Relaxed surfaces of TiO2 (P42/mnm)

Miller indices refer to the conventional cell with roughly a = 4.6 Å, c = 3.0 Å. A slab's termination, or an adsorbate's site, needn't be the most stable one. Unless it was free, the lattice is the bulk crystal's, which may come from another functional.

A (100) slab (16 O and 8 Ti atoms), relaxed in HSE06+D4 with the first 14 atoms held:
24
Lattice="2.9537 4.5967 0 -2.9537 4.5967 0 0 0 23.3914" pbc="T T F"
O -1.477 3.912 6.051
O 1.477 3.912 6.051
Ti 0 4.412 7.022
Ti 0 9.009 7.022
O -1.477 5.616 7.806
O 1.477 5.616 7.806
O 0 3.231 8.412
O 0 7.827 8.412
Ti -1.477 6.748 9.26
Ti 1.477 6.748 9.26
O 0 1.364 10.153
O 0 5.961 10.153
O -1.477 3.662 10.739
O 1.477 3.662 10.739
Ti 0 4.444 11.611
Ti 0 9.041 11.611
O -1.477 5.514 12.454
O 1.477 5.514 12.454
O 0 3.305 13.041
O 0 7.902 13.041
Ti -1.477 6.705 13.82
Ti 1.477 6.705 13.82
O 0 1.621 14.778
O 0 6.218 14.778

A (100) slab with NH3 added as an adsorbate (3 H, 1 N, 16 O and 8 Ti atoms), relaxed in HSE06+D4 with the first 14 atoms held:
28
Lattice="2.9537 4.5967 0 -2.9537 4.5967 0 0 0 23.3914" pbc="T T F"
O -1.477 3.912 6.051
O 1.477 3.912 6.051
Ti 0 4.412 7.022
Ti 0 9.009 7.022
O -1.477 5.616 7.806
O 1.477 5.616 7.806
O 0 3.231 8.412
O 0 7.827 8.412
Ti -1.477 6.748 9.26
Ti 1.477 6.748 9.26
O 0 1.364 10.153
O 0 5.961 10.153
O -1.477 3.662 10.739
O 1.477 3.662 10.739
Ti -0.018 4.456 11.611
Ti 0.02 9.055 11.613
O 1.477 5.496 12.435
O -1.476 5.515 12.464
O -0.023 3.282 13.042
O 0.024 7.88 13.043
Ti 1.477 6.707 13.746
Ti -1.477 6.762 13.923
O -0.034 1.541 14.771
O 0.035 6.137 14.771
N 1.476 3.726 15.506
H 0.672 4.348 15.466
H 2.282 4.348 15.468
H 1.475 3.245 16.395
